Ba6MgZnS8 (R32)

Ba6MgZnS8 was built from Ba3ZnO4 (R-3c; itself a constructed crystal) by replacing 50% of the Zn by Mg in an ordered pattern, then replacing O by S.

Method
The DFT code relaxed the cell in HSE06, with the DFT code's soft PAW datasets, plane waves to 420 eV, Gaussian smearing of 0.02 eV. A copy was also relaxed with r2SCAN and the hybrid HISS+SOC.

Computing times, on virtual CPUs of a shared AMD EPYC server
Method | k-points | One run
HSE06 | 4×4×4 | 61 s on 6 CPUs
r2SCAN | 4×4×4 | 79 s on 1 CPU
r2SCAN+rVV10 | 4×4×4 | 33 s on 2 CPUs
HISS+SOC | 2×2×2 | 2.2 min on 4 CPUs
One run is the wall time to compute the 16-atom cell from scratch, at fixed geometry with those k-points, plus any analysis of its bands, orbitals and charges, which differs between methods. Semilocal runs correct the energies, forces and stresses of HISS+SOC for a coarse k-mesh, and a single run's time leaves them out.

The formation energy's elemental references include the S8 molecule. HISS is a doubly range-separated hybrid on PBE, with exact exchange only at middle range.

Structure
The crystal is trigonal (R32). Its primitive cell in POSCAR format:
Ba6MgZnS8
1.0
4.6455 2.6821 6.32
-4.6455 2.6821 6.32
0 -5.3641 6.32
S Mg Zn Ba
8 1 1 6
Direct
0.0023 0.0023 0.0023
0.4977 0.4977 0.4977
0.0002 0.4998 0.25
0.9923 0.5077 0.75
0.25 0.0002 0.4998
0.75 0.9923 0.5077
0.4998 0.25 0.0002
0.5077 0.75 0.9923
0.25 0.25 0.25
0.75 0.75 0.75
0.6555 0.8445 0.25
0.3491 0.1509 0.75
0.25 0.6555 0.8445
0.75 0.3491 0.1509
0.8445 0.25 0.6555
0.1509 0.75 0.3491

Properties
Property | HSE06 | r2SCAN | HISS+SOC
Band gap (eV) | 2.98 | 2.41 | 3.25
Formation energy (eV/atom) | −2.004 | −2.122 | n/a
Volume per atom (Å³) | 29.53 | 29.67 | 29.31
Bulk modulus (GPa) | n/a | n/a | 45
Harmonic-mean electron mass (m_e) | n/a | 0.896 | n/a

In HSE06 the gap is indirect.

Stability
At 0 K, HSE06 finds no imaginary vibration at the zone centre.